Relaxed point defects in N9KZr2Sc6 (Cmmm)

Each is one defect in a periodic cell, named by the atoms that it adds and removes. Nearby atoms may have rearranged, and its site needn't be the most stable one. Unless it was free, the lattice is the bulk crystal's, which may come from another functional.

One interstitial He atom (HeK2N18Sc12Zr4), relaxed in r2SCAN with the lattice free:
37
Lattice="-2.2333 15.0417 -0.0003 6.6946 -15.0426 3.7899 6.6947 -15.0427 -3.7891" pbc="T T T"
Sc 8.904 -18.327 -1.894
K 8.9 -15.033 -1.894
N 6.672 -11.884 -1.894
N 4.448 -9.629 -1.894
Sc 6.657 -9.647 -1.894
Sc 4.432 -5.355 -1.894
N 6.657 -5.418 -1.894
N 4.436 -3.149 -1.894
Sc 2.209 3.298 -1.894
Sc 11.143 -23.641 -0.014
N 11.138 -21.455 -0.011
N 8.899 -17.398 -0.002
Zr 11.131 -17.051 0.001
N 11.131 -15.033 0.001
Zr 6.669 -13.014 0.001
N 8.901 -12.667 -0.002
Sc 4.448 -8.598 0.016
N 6.662 -8.61 -0.011
N 4.443 -6.412 0.013
Sc 6.657 -6.424 -0.015
N 2.204 -2.356 0.004
Zr 4.436 -2.009 0.001
N 4.436 0.01 0.001
Zr -0.025 2.029 0.001
N 2.206 2.376 0.003
N -0.033 6.433 0.013
Sc -0.038 8.618 0.016
Sc 8.896 -18.32 1.896
K 8.9 -15.032 1.896
N 6.669 -11.874 1.896
Sc 6.673 -9.667 1.896
N 4.449 -9.604 1.896
He 7.783 -7.512 1.896
Sc 4.448 -5.375 1.896
N 6.658 -5.393 1.896
N 4.433 -3.139 1.895
Sc 2.202 3.305 1.895
